Relaxed point defects in MgTa2N4 (Cmcm)

Each is one defect in a periodic cell, named by the atoms that it adds and removes. Nearby atoms may have rearranged, and its site needn't be the most stable one. Unless it was free, the lattice is the bulk crystal's, which may come from another functional.

C in place of one N atom (CMg14N55Ta28, charge -1), loosely relaxed in r2SCAN:
98
Lattice="0 -9.8923 0 0 0 10.4178 -10.5587 -4.9461 0" pbc="T T T"
N -1.5 -4.949 -0.001
Ta -10.551 -11.195 0.847
Ta -7.532 -11.206 0.832
Ta -4.507 -11.205 0.839
Ta -6.041 -6.26 0.838
Ta -3.026 -6.257 0.828
Ta -9.073 -6.233 0.835
Ta -1.48 -1.293 0.841
N -9.048 -12.495 1.192
N -6.038 -12.51 1.191
N -10.556 -7.568 1.207
N -7.522 -7.572 1.191
N -4.522 -7.566 1.193
N -1.511 -7.544 1.191
N -3.039 -2.629 1.191
Mg -0.002 -8.795 2.53
N -10.557 -10.295 2.602
N -7.538 -10.3 2.597
N -4.526 -10.301 2.6
N -1.523 -10.303 2.614
Mg -9.046 -8.772 2.579
Mg -6.035 -8.775 2.577
Mg -3.021 -8.772 2.601
N -9.034 -5.358 2.614
N -6.03 -5.357 2.6
N -3.019 -5.353 2.597
Mg -7.537 -3.829 2.61
Mg -4.528 -3.83 2.578
Mg -1.515 -3.826 2.579
N -9.047 -12.497 4.002
N -6.036 -12.499 4.006
N -7.542 -7.553 4.012
N -4.526 -7.553 4.008
N -1.511 -7.548 4.004
N -3.019 -2.606 4.012
N 0 -2.608 4.018
Ta -10.554 -11.201 4.36
Ta -7.541 -11.19 4.358
Ta -4.525 -11.197 4.359
Ta -9.05 -6.25 4.367
Ta -6.032 -6.253 4.361
Ta -3.016 -6.244 4.356
Ta -1.503 -1.304 4.367
N -10.557 -14.835 5.202
N -9.048 -9.893 5.206
N -6.032 -9.894 5.205
N -3.017 -9.894 5.204
N -1.507 -4.951 5.205
N -7.539 -4.949 5.202
N -4.525 -4.946 5.206
Ta -9.048 -13.538 6.045
Ta -4.523 -8.59 6.05
Ta -1.508 -8.593 6.045
Ta -7.541 -8.598 6.055
Ta -3.013 -3.652 6.053
Ta -6.039 -3.646 6.05
Ta 0 -3.636 6.054
N -10.554 -12.236 6.394
N -7.538 -12.233 6.397
N -9.043 -7.292 6.406
N -6.029 -7.29 6.401
N -3.015 -7.289 6.398
N -4.522 -2.347 6.401
N -1.508 -2.345 6.406
Mg -9.04 -11.015 7.832
Mg -6.028 -11.012 7.828
Mg -3.016 -11.015 7.812
N -7.537 -9.488 7.812
N -4.524 -9.486 7.809
N -1.524 -9.483 7.797
Mg -7.537 -6.069 7.815
Mg -4.524 -6.067 7.833
Mg -1.51 -6.072 7.82
N -9.033 -4.537 7.797
N -6.032 -4.54 7.809
N -3.017 -4.543 7.812
N 0.001 -4.548 7.809
Mg -10.557 -6.04 7.917
N -10.555 -12.221 9.205
N -7.516 -12.211 9.217
N -9.048 -7.294 9.218
N -6.036 -7.28 9.217
N -3.038 -7.266 9.219
N -1.506 -2.351 9.221
N -4.518 -2.332 9.216
Ta -9.071 -13.55 9.577
Ta -7.54 -8.584 9.58
Ta -4.513 -8.583 9.57
Ta -1.49 -8.6 9.572
Ta 0 -3.653 9.566
Ta -6.052 -3.634 9.57
Ta -3.027 -3.639 9.579
N -9.054 -9.895 10.413
N -6.043 -9.894 10.414
N -3.028 -9.896 10.413
C -0.004 -9.892 10.408
N -7.523 -4.95 10.414
N -4.515 -4.945 10.413

C in place of one N atom (CMg14N55Ta28, charge +1), loosely relaxed in r2SCAN:
98
Lattice="0 -9.8923 0 0 0 10.4178 -10.5587 -4.9461 0" pbc="T T T"
N -6.096 -9.861 0.022
N -7.53 -4.921 0.035
Ta -7.543 -11.177 0.846
Ta -4.525 -11.114 0.809
Ta -3.075 -6.366 0.752
Ta -0.013 -6.307 0.759
Ta -9.119 -6.246 0.806
Ta -6.092 -6.241 0.829
Ta -1.559 -1.207 0.794
N -9.067 -12.52 1.207
N -6.061 -12.519 1.18
N -7.57 -7.576 1.183
N -4.561 -7.589 1.199
N -1.54 -7.584 1.179
N -3.043 -2.645 1.177
N -0.011 -2.639 1.186
Mg -1.525 -3.856 2.261
Mg -6.097 -8.809 2.427
Mg -7.512 -3.859 2.446
Mg -4.554 -3.838 2.357
Mg -9.071 -8.758 2.536
N -3.043 -5.337 2.51
N -7.586 -10.328 2.622
N -4.555 -10.297 2.604
N -1.52 -10.297 2.593
Mg -0.005 -8.773 2.556
N -6.018 -5.404 2.617
N -0.028 -5.36 2.559
N -9.055 -5.343 2.595
Mg -3.042 -8.784 2.785
N -3.039 -2.65 3.947
N -6.077 -12.542 3.954
N -10.531 -7.598 3.954
N -7.526 -7.585 3.995
N -9.145 -12.502 4.094
N -1.555 -7.536 4.127
N -4.408 -7.558 4.176
Ta -3.026 -6.081 4.226
Ta -4.553 -11.343 4.289
Ta -9.04 -6.244 4.32
Ta -0.051 -6.143 4.263
Ta -1.489 -1.47 4.266
Ta -7.601 -11.256 4.38
Ta -6.05 -6.287 4.385
N -6.058 -9.955 5.224
N -9.097 -9.914 5.22
N -3.041 -9.884 5.182
N -10.55 -5.028 5.166
N -7.496 -5.009 5.22
N -4.47 -4.983 5.231
N -1.528 -4.916 5.16
Ta -1.458 -8.871 5.867
Ta -4.753 -8.76 5.921
Ta -8.988 -13.602 6.028
Ta -7.675 -8.587 6.068
Ta -6.049 -3.689 6.079
Ta -3.056 -3.704 6.117
Ta -0.069 -3.667 6.095
N -7.471 -12.229 6.358
N -6.052 -7.353 6.378
N -9.083 -7.282 6.397
N -4.523 -2.348 6.364
N -1.531 -2.343 6.356
C -10.515 -12.264 6.604
N -1.128 -6.969 6.779
Mg -3.042 -11.029 7.727
Mg -6.055 -11.036 7.777
N -7.554 -9.474 7.822
N -4.523 -9.481 7.769
N -1.546 -9.514 7.77
N -9.089 -4.527 7.804
N -6.071 -4.511 7.842
Mg -7.547 -6.071 7.866
N -3.057 -4.502 7.87
N -0.009 -4.484 7.852
Mg -0.013 -1.142 7.868
Mg -9.017 -10.96 8.013
Mg -4.602 -5.924 8.286
Mg -1.556 -5.853 8.404
N -7.577 -12.197 9.217
N -9.06 -7.223 9.225
N -6.062 -7.241 9.204
N -3.061 -7.216 9.177
N -4.558 -2.284 9.225
N -1.522 -2.285 9.228
N -0.01 -7.248 9.271
Ta -4.518 -8.657 9.54
Ta -1.553 -8.693 9.55
Ta -9.1 -13.539 9.592
Ta -7.503 -8.572 9.591
Ta -10.526 -8.537 9.639
Ta -6.086 -3.585 9.618
Ta -3.034 -3.531 9.649
N -9.098 -9.892 10.408
N -3.053 -9.885 10.387
N -4.555 -4.958 10.387
N -10.545 -4.94 10.395
N -1.531 -4.942 10.404

C in place of one N atom (CMg14N55Ta28, charge +3), loosely relaxed in r2SCAN:
98
Lattice="0 -9.8923 0 0 0 10.4178 -10.5587 -4.9461 0" pbc="T T T"
N -6.036 -9.892 0.016
N -3 -9.908 0.014
N -7.556 -4.968 0.019
N -4.503 -4.951 0.009
Ta -0.008 -6.4 0.802
Ta -7.544 -11.171 0.87
Ta -4.566 -11.196 0.858
Ta -6.01 -6.277 0.851
Ta -8.991 -6.179 0.877
Ta -3.03 -6.246 0.855
Ta -1.588 -1.245 0.858
N -6.036 -12.503 1.199
N -4.52 -7.559 1.202
N -7.553 -7.545 1.202
N -3.009 -2.605 1.202
N -9.038 -12.517 1.253
N -1.522 -7.573 1.254
N 0 -2.625 1.26
N -10.557 -10.231 2.5
Mg -3.073 -8.758 2.499
Mg -7.49 -3.811 2.471
N -7.543 -10.316 2.617
N -4.531 -10.304 2.611
N -1.51 -10.249 2.598
N -3.005 -5.366 2.6
N -9.051 -5.298 2.62
N -6.021 -5.344 2.598
Mg -4.511 -3.839 2.563
Mg -6.033 -8.779 2.678
Mg -8.973 -8.726 2.742
Mg -1.571 -3.79 2.703
Mg -0.008 -8.739 2.767
N -6.044 -12.506 4.017
N -4.524 -7.563 4.014
N -7.547 -7.528 4.007
N -3.011 -2.581 4.003
N -0.002 -2.587 3.972
N -9.117 -12.448 4.145
N -1.436 -7.503 4.138
Ta -0.02 -6.075 4.202
Ta -7.557 -11.203 4.414
Ta -4.546 -11.234 4.359
Ta -6.063 -6.222 4.353
Ta -3.051 -6.24 4.387
Ta -9.023 -6.086 4.399
Ta -1.535 -1.187 4.351
N -9.037 -9.785 5.078
N -0.05 -9.837 5.144
N -1.483 -4.843 5.076
N -6.032 -9.879 5.238
N -3.004 -9.888 5.24
N -4.46 -4.951 5.227
N -7.496 -4.928 5.226
Ta -0.041 -3.454 5.676
Ta -9.047 -13.621 6.006
Ta -7.621 -8.558 6.017
Ta -1.661 -8.637 5.988
Ta -4.624 -8.537 6.035
Ta -3.05 -3.643 6.026
Ta -6.088 -3.62 6.06
N -7.479 -12.146 6.431
N -9.094 -7.265 6.415
N -3.025 -7.266 6.409
N -6.06 -7.245 6.403
N -4.5 -2.308 6.392
N -1.478 -2.331 6.408
C -10.311 -11.979 6.676
N -0.014 -5.925 7.065
Mg -5.971 -10.949 7.567
Mg -3.017 -11.003 7.736
Mg -4.553 -6.029 7.721
N -4.516 -9.461 7.799
N -1.477 -9.47 7.79
N -7.556 -9.431 7.79
Mg -7.532 -6.066 7.817
N -9.087 -4.546 7.799
N -6.039 -4.533 7.818
N -2.984 -4.514 7.803
Mg -0.005 -1.214 7.871
Mg -8.725 -11.058 8.165
Mg -1.724 -6.061 8.27
N -9.09 -7.316 9.247
N -6.039 -7.284 9.228
N -1.449 -2.371 9.25
N -4.507 -2.343 9.223
N -7.545 -12.286 9.28
N -3.012 -7.327 9.261
N -0.001 -7.343 9.308
Ta -4.553 -8.594 9.547
Ta -9.057 -13.608 9.58
Ta -1.516 -8.672 9.562
Ta -7.553 -8.584 9.566
Ta -6.011 -3.63 9.557
Ta -3.019 -3.626 9.564
Ta -10.554 -8.469 9.992
N -9.049 -9.959 10.291
N -1.475 -5.015 10.283
N -10.553 -4.991 10.414

C in place of one N atom (CMg14N55Ta28, atomic moments summing to 0.6 μB), loosely relaxed in r2SCAN:
98
Lattice="0 -9.8923 0 0 0 10.4178 -10.5587 -4.9461 0" pbc="T T T"
Ta -7.539 -11.21 0.833
Ta -4.525 -11.195 0.833
Ta -6.039 -6.251 0.832
Ta -3.023 -6.256 0.832
Ta -0.006 -6.256 0.834
Ta -9.045 -6.268 0.865
Ta -1.517 -1.33 0.866
N -9.057 -12.514 1.179
N -6.04 -12.509 1.189
N -7.522 -7.58 1.19
N -4.523 -7.56 1.187
N -1.508 -7.567 1.181
N -3.043 -2.636 1.19
N 0 -2.631 1.216
N -7.544 -10.309 2.597
N -4.526 -10.305 2.597
N -1.506 -10.296 2.597
Mg -9.055 -8.79 2.59
Mg -6.036 -8.781 2.577
Mg -3.023 -8.776 2.582
Mg -0.003 -8.761 2.633
N -6.035 -5.359 2.598
N -3.017 -5.363 2.598
N 0 -5.37 2.598
N -9.053 -5.349 2.599
Mg -7.54 -3.83 2.602
Mg -4.529 -3.834 2.576
Mg -1.51 -3.846 2.608
N -9.052 -12.506 4.014
N -6.037 -12.503 4.007
N -7.546 -7.556 4.005
N -4.527 -7.558 4.006
N -1.51 -7.56 4.014
N -3.016 -2.61 4.003
N -0.002 -2.611 4.013
Ta -10.556 -11.195 4.365
Ta -7.536 -11.196 4.355
Ta -4.522 -11.203 4.355
Ta -9.046 -6.262 4.369
Ta -6.029 -6.255 4.354
Ta -3.018 -6.255 4.355
Ta -1.506 -1.312 4.367
N -9.051 -9.898 5.203
N -6.035 -9.899 5.204
N -3.015 -9.898 5.203
N -4.523 -4.954 5.204
N -1.507 -4.95 5.201
N -7.542 -4.95 5.2
N -0.001 -0.004 5.198
Ta -9.053 -13.535 6.039
Ta -1.51 -8.59 6.038
Ta -0.002 -3.65 6.044
Ta -7.538 -8.596 6.052
Ta -4.528 -8.597 6.051
Ta -6.035 -3.651 6.051
Ta -3.022 -3.651 6.052
N -10.557 -12.238 6.395
N -7.541 -12.241 6.402
N -9.047 -7.288 6.391
N -6.03 -7.293 6.398
N -3.012 -7.294 6.4
N -4.523 -2.345 6.395
N -1.507 -2.343 6.392
Mg -9.047 -11.003 7.814
Mg -6.029 -11.016 7.818
Mg -3.018 -11.019 7.823
N -7.541 -9.486 7.808
N -4.524 -9.49 7.807
N -1.505 -9.5 7.808
Mg -10.556 -6.091 7.799
Mg -7.535 -6.073 7.83
Mg -4.522 -6.068 7.822
Mg -1.504 -6.06 7.807
N -9.054 -4.554 7.808
N -6.033 -4.545 7.808
N -3.015 -4.54 7.808
N 0.001 -4.534 7.808
N -7.517 -12.214 9.215
N -9.053 -7.283 9.225
N -6.038 -7.289 9.217
N -3.039 -7.267 9.215
N 0 -7.272 9.191
N -4.517 -2.34 9.213
N -1.5 -2.336 9.228
Ta -9.049 -13.52 9.541
Ta -1.524 -8.579 9.542
Ta -7.545 -8.593 9.576
Ta -4.528 -8.595 9.572
Ta -0.003 -3.653 9.576
Ta -6.041 -3.65 9.574
Ta -3.027 -3.641 9.574
N -9.054 -9.901 10.411
N -6.042 -9.896 10.414
N -3.038 -9.899 10.412
N -7.516 -4.952 10.408
N -4.511 -4.951 10.411
N -1.5 -4.952 10.411
C -0.001 -0.007 10.409

C in place of one N atom (CMg14N55Ta28, charge +2, atomic moments summing to 0.6 μB), loosely relaxed in r2SCAN:
98
Lattice="0 -9.8923 0 0 0 10.4178 -10.5587 -4.9461 0" pbc="T T T"
N -6.05 -9.882 0.013
N -0.017 -9.856 0.016
N -4.529 -4.934 0.014
Ta -7.537 -11.187 0.823
Ta -3.009 -6.267 0.814
Ta -4.541 -11.189 0.861
Ta -10.548 -11.081 0.883
Ta -9.048 -6.282 0.871
Ta -5.999 -6.256 0.855
Ta -1.494 -1.326 0.86
N -9.129 -12.472 1.083
N -1.435 -7.529 1.079
N -6.05 -12.493 1.186
N -4.512 -7.552 1.198
N -7.538 -7.547 1.207
N -3.026 -2.608 1.189
N -0.004 -2.602 1.204
Mg -0.014 -8.768 2.479
N -7.581 -10.332 2.604
N -4.532 -10.305 2.605
N -1.526 -10.286 2.596
N -10.557 -10.229 2.594
Mg -6.057 -8.793 2.628
N -6.018 -5.352 2.601
N -2.966 -5.396 2.592
N -9.035 -5.323 2.605
Mg -4.491 -3.857 2.578
Mg -7.492 -3.834 2.607
Mg -3.061 -8.792 2.666
Mg -9.011 -8.714 2.708
Mg -1.544 -3.78 2.674
N -6.044 -12.509 3.999
N -7.539 -7.551 4.019
N -4.511 -7.56 4.018
N -10.544 -7.546 4.001
N -3.014 -2.631 4
N -9.103 -12.48 4.142
N -1.443 -7.546 4.102
Ta -0.018 -6.167 4.303
Ta -7.545 -11.198 4.401
Ta -4.532 -11.241 4.362
Ta -9.071 -6.179 4.383
Ta -6.046 -6.238 4.366
Ta -3.034 -6.244 4.384
Ta -1.49 -1.297 4.357
N -9.052 -9.894 5.229
N -6.018 -9.889 5.202
N -3.004 -9.903 5.204
N -4.478 -4.957 5.192
N -1.463 -4.96 5.212
N -7.506 -4.948 5.235
N -0.019 -0.011 5.197
Ta -1.642 -8.693 6.041
Ta -4.592 -8.567 6.04
Ta -7.59 -8.547 6.013
Ta -3.065 -3.631 6.03
Ta -9.105 -13.553 6.068
Ta -6.109 -3.638 6.056
Ta -0.04 -3.636 6.054
N -7.472 -12.164 6.41
N -9.054 -7.273 6.395
N -6.029 -7.26 6.399
N -2.994 -7.296 6.418
N -4.516 -2.318 6.383
N -1.513 -2.341 6.385
C -10.349 -12.494 7.32
Mg -5.995 -10.987 7.692
Mg -3.052 -11.045 7.791
Mg -8.845 -10.928 7.786
N -1.556 -9.568 7.811
N -10.546 -9.485 7.796
N -4.534 -9.472 7.798
N -7.485 -9.416 7.802
Mg -7.508 -6.095 7.782
Mg -4.547 -6.049 7.808
N -9.022 -4.647 7.824
N -6.027 -4.532 7.817
N -3.065 -4.493 7.815
Mg -0.007 -1.136 7.793
Mg -1.654 -5.956 8.018
N -0.108 -7.361 8.569
N -7.561 -12.247 9.221
N -9.044 -7.28 9.239
N -6.03 -7.262 9.229
N -3.031 -7.293 9.223
N -4.52 -2.314 9.215
N -1.502 -2.335 9.228
Ta -10.536 -8.585 9.52
Ta -4.551 -8.583 9.545
Ta -5.977 -3.609 9.546
Ta -8.927 -13.668 9.582
Ta -1.594 -8.714 9.582
Ta -7.535 -8.578 9.569
Ta -2.991 -3.619 9.577
N -1.497 -4.979 10.326
N -9.071 -9.907 10.362
N -3.02 -9.892 10.385
N -7.565 -4.94 10.408

Ga in place of one Mg atom (GaMg13N56Ta28, charge +1), loosely relaxed in r2SCAN:
98
Lattice="0 -9.8923 0 0 0 10.4178 -10.5587 -4.9461 0" pbc="T T T"
N -9.048 -9.871 0.019
N -3.013 -9.863 0.031
N -7.546 -4.917 0.033
N -1.512 -4.927 0.017
Ta -7.528 -11.162 0.839
Ta -4.52 -11.186 0.847
Ta -6.04 -6.241 0.844
Ta -3.035 -6.218 0.839
Ta 0 -6.323 0.864
Ta -9.066 -6.219 0.857
Ta -1.495 -1.273 0.859
N -9.017 -12.49 1.155
N -6.027 -12.486 1.186
N -7.562 -7.53 1.198
N -4.537 -7.541 1.189
N -1.546 -7.542 1.152
N -3.003 -2.585 1.197
N -0.003 -2.591 1.219
Mg -9.056 -8.778 2.534
Mg -2.993 -8.777 2.501
Mg -7.573 -3.829 2.499
Mg -1.511 -3.834 2.533
N -7.543 -10.299 2.607
N -4.518 -10.295 2.608
N -1.452 -10.243 2.639
Mg -6.029 -8.768 2.614
N -3.018 -5.355 2.606
N -0.001 -5.351 2.598
N -9.111 -5.294 2.638
N -6.044 -5.348 2.607
Mg -4.536 -3.823 2.617
Ga -0.004 -8.975 3.207
N -9.08 -12.535 3.998
N -6.042 -12.508 4.006
N -7.537 -7.555 3.985
N -4.521 -7.559 4.01
N -1.483 -7.596 3.992
N -3.025 -2.608 3.983
N -0.001 -2.623 4.031
Ta -7.541 -11.235 4.35
Ta -4.542 -11.181 4.367
Ta -10.553 -11.133 4.362
Ta -9.004 -6.333 4.426
Ta -2.999 -6.289 4.351
Ta -6.004 -6.232 4.365
Ta -1.539 -1.393 4.428
N -0.001 -9.838 5.135
N -9.062 -9.921 5.218
N -6.046 -9.906 5.199
N -3.031 -9.927 5.243
N -7.533 -4.977 5.24
N -4.515 -4.961 5.196
N -1.501 -4.974 5.214
Ta -9.047 -13.547 6.1
Ta -10.551 -8.577 6.073
Ta -7.51 -8.631 6.061
Ta -4.511 -8.596 6.054
Ta -1.504 -8.601 6.1
Ta -3.036 -3.689 6.062
Ta -6.04 -3.648 6.057
N -10.556 -12.246 6.429
N -7.543 -12.239 6.389
N -9.034 -7.291 6.382
N -6.033 -7.305 6.399
N -3.009 -7.294 6.386
N -4.519 -2.362 6.391
N -1.518 -2.346 6.384
Mg -9.051 -11.006 7.813
Mg -3.02 -11.012 7.776
N -10.557 -9.478 7.829
N -7.547 -9.48 7.821
N -4.527 -9.482 7.818
N -1.509 -9.495 7.828
Mg -7.533 -6.065 7.774
Mg -4.522 -6.06 7.845
Mg -1.5 -6.061 7.825
N -9.048 -4.548 7.828
N -6.03 -4.536 7.817
N -3.01 -4.536 7.821
Mg -6.032 -11.003 7.856
Mg -10.556 -6.038 8.071
N -10.557 -12.215 9.237
N -7.53 -12.216 9.2
N -9.062 -7.27 9.236
N -6.042 -7.268 9.221
N -3.026 -7.272 9.196
N -4.516 -2.322 9.216
N -1.496 -2.325 9.236
Ta -9.037 -13.503 9.593
Ta -7.561 -8.554 9.579
Ta -4.537 -8.575 9.57
Ta -1.528 -8.56 9.593
Ta -0.005 -3.677 9.604
Ta -6.029 -3.628 9.572
Ta -3.005 -3.608 9.58
N -6.031 -9.876 10.415
N -4.529 -4.928 10.415
N 0 -0.026 10.362

Ga in place of one Mg atom (GaMg13N56Ta28, charge +1), loosely relaxed in HSE06:
98
Lattice="0 -9.8923 0 0 0 10.4178 -10.5587 -4.9461 0" pbc="T T T"
N -9.047 -9.869 0.017
N -3.012 -9.861 0.032
N -7.547 -4.916 0.033
N -1.514 -4.924 0.015
Ta -7.526 -11.16 0.837
Ta -4.519 -11.187 0.846
Ta -6.038 -6.242 0.843
Ta -3.034 -6.216 0.838
Ta -10.557 -11.263 0.861
Ta -9.064 -6.22 0.854
Ta -1.493 -1.274 0.855
N -9.019 -12.476 1.145
N -1.543 -7.528 1.141
N -6.026 -12.477 1.175
N -7.561 -7.519 1.188
N -4.537 -7.532 1.178
N -3.002 -2.574 1.188
N -0.002 -2.58 1.208
Mg -9.055 -8.787 2.526
Mg -2.991 -8.783 2.492
Mg -7.575 -3.836 2.489
Mg -1.51 -3.843 2.526
N -7.541 -10.312 2.607
N -4.515 -10.306 2.609
N -1.449 -10.251 2.636
Mg -6.028 -8.778 2.617
N -6.044 -5.36 2.608
N -3.018 -5.367 2.606
N 0 -5.362 2.601
N -9.112 -5.303 2.635
Mg -4.537 -3.832 2.62
Ga -0.004 -8.996 3.223
N -9.081 -12.533 4.008
N -6.041 -12.499 4.016
N -7.537 -7.551 3.994
N -1.481 -7.593 4.003
N -4.52 -7.55 4.021
N -3.023 -2.604 3.993
N -0.001 -2.618 4.042
Ta -7.542 -11.24 4.349
Ta -2.993 -6.294 4.349
Ta -4.538 -11.181 4.367
Ta -10.55 -11.137 4.361
Ta -8.999 -6.336 4.425
Ta -6.003 -6.232 4.365
Ta -1.539 -1.397 4.426
N -0.002 -9.841 5.141
N -9.063 -9.923 5.216
N -6.046 -9.907 5.2
N -3.031 -9.929 5.245
N -7.534 -4.979 5.241
N -4.515 -4.962 5.196
N -1.5 -4.977 5.213
Ta -9.05 -13.545 6.101
Ta -10.553 -8.576 6.07
Ta -7.511 -8.632 6.061
Ta -4.51 -8.593 6.053
Ta -1.505 -8.598 6.101
Ta -3.036 -3.69 6.063
Ta -6.043 -3.645 6.056
N -10.557 -12.253 6.419
N -7.547 -12.247 6.379
N -9.035 -7.299 6.369
N -6.035 -7.315 6.386
N -3.008 -7.302 6.376
N -4.517 -2.372 6.379
N -1.518 -2.353 6.372
Mg -9.053 -10.997 7.81
Mg -3.019 -11.005 7.767
N -7.549 -9.468 7.821
N -4.528 -9.471 7.818
N -1.511 -9.483 7.83
Mg -7.534 -6.058 7.766
Mg -1.5 -6.051 7.823
N -9.048 -4.536 7.83
N -6.032 -4.525 7.818
N -3.011 -4.524 7.822
N 0 -4.517 7.829
Mg -6.032 -10.996 7.864
Mg -4.523 -6.053 7.853
Mg -10.557 -6.026 8.09
N -7.531 -12.225 9.21
N -9.061 -7.279 9.244
N -6.042 -7.276 9.232
N -3.028 -7.28 9.207
N 0 -7.276 9.248
N -4.516 -2.33 9.227
N -1.498 -2.334 9.245
Ta -9.039 -13.5 9.597
Ta -7.564 -8.552 9.582
Ta -4.541 -8.575 9.572
Ta -1.531 -8.557 9.597
Ta -0.008 -3.676 9.604
Ta -6.03 -3.629 9.574
Ta -3.007 -3.605 9.583
N -6.03 -9.875 10.414
N -4.53 -4.927 10.414
N 0.001 -0.024 10.365

Ga in place of one Mg atom (GaMg13N56Ta28, atomic moments summing to 0.7 μB), loosely relaxed in HSE06:
98
Lattice="0 -9.8923 0 0 0 10.4178 -10.5587 -4.9461 0" pbc="T T T"
N -9.048 -9.867 0.024
N -3.009 -9.855 0.043
N -7.548 -4.91 0.043
N -1.511 -4.922 0.021
Ta -7.523 -11.159 0.846
Ta -3.033 -6.217 0.843
Ta -10.556 -11.262 0.872
Ta -4.515 -11.193 0.854
Ta -9.062 -6.216 0.863
Ta -6.04 -6.246 0.853
Ta -1.493 -1.268 0.868
N -9.016 -12.471 1.148
N -1.545 -7.523 1.146
N -6.025 -12.475 1.186
N -7.562 -7.525 1.189
N -4.536 -7.53 1.188
N -2.999 -2.579 1.189
N -0.002 -2.58 1.211
Mg -9.054 -8.782 2.526
Mg -2.984 -8.784 2.517
Mg -7.579 -3.837 2.514
Mg -1.513 -3.836 2.526
N -7.544 -10.312 2.616
N -4.515 -10.314 2.615
N -1.445 -10.262 2.644
N -6.048 -5.37 2.616
N -3.018 -5.368 2.614
N -0.002 -5.358 2.611
N -9.116 -5.319 2.642
Mg -6.024 -8.782 2.657
Mg -4.542 -3.836 2.667
Ga -0.001 -9.003 3.255
N -9.085 -12.556 3.993
N -6.036 -12.516 4.023
N -7.539 -7.565 4.001
N -4.525 -7.563 4.025
N -1.475 -7.609 3.999
N -3.026 -2.623 3.998
N -0.003 -2.636 4.059
Ta -7.578 -11.243 4.364
Ta -4.564 -11.174 4.386
Ta -9 -6.345 4.448
Ta -2.986 -6.289 4.363
Ta -6 -6.232 4.385
Ta -0.003 -6.171 4.388
Ta -1.565 -1.406 4.452
N -9.031 -9.921 5.23
N -6.016 -9.902 5.196
N 0 -9.844 5.152
N -4.543 -4.953 5.195
N -1.527 -4.973 5.226
N -3.016 -9.932 5.257
N -7.55 -4.983 5.255
Ta -7.523 -8.654 6.049
Ta -10.549 -8.592 6.045
Ta -4.521 -8.583 6.044
Ta -6.019 -3.633 6.045
Ta -9.04 -13.553 6.092
Ta -1.498 -8.596 6.094
Ta -3.016 -3.712 6.05
N -10.555 -12.233 6.415
N -7.551 -12.23 6.371
N -9.033 -7.283 6.384
N -6.031 -7.302 6.391
N -3.003 -7.29 6.371
N -4.524 -2.352 6.393
N -1.523 -2.333 6.384
Mg -3.016 -11.001 7.691
Mg -7.537 -6.056 7.696
Mg -9.051 -11.003 7.795
N -10.556 -9.469 7.821
N -7.546 -9.47 7.82
N -4.524 -9.463 7.818
N -1.506 -9.471 7.832
Mg -1.498 -6.057 7.816
N -9.047 -4.525 7.833
N -6.03 -4.52 7.816
N -3.009 -4.526 7.821
Mg -6.024 -10.999 7.87
Mg -4.527 -6.054 7.866
Mg -10.556 -6.034 8.065
N -7.528 -12.228 9.211
N -9.06 -7.282 9.24
N -6.039 -7.28 9.235
N -3.028 -7.281 9.208
N -4.519 -2.332 9.231
N -1.497 -2.338 9.241
N 0.001 -7.274 9.25
Ta -9.042 -13.498 9.599
Ta -4.539 -8.586 9.574
Ta -1.527 -8.557 9.598
Ta -7.563 -8.547 9.581
Ta -0.006 -3.677 9.595
Ta -6.029 -3.641 9.573
Ta -3.01 -3.597 9.582
N -6.026 -9.882 10.414
N -4.531 -4.934 10.413
N 0.001 -0.029 10.368
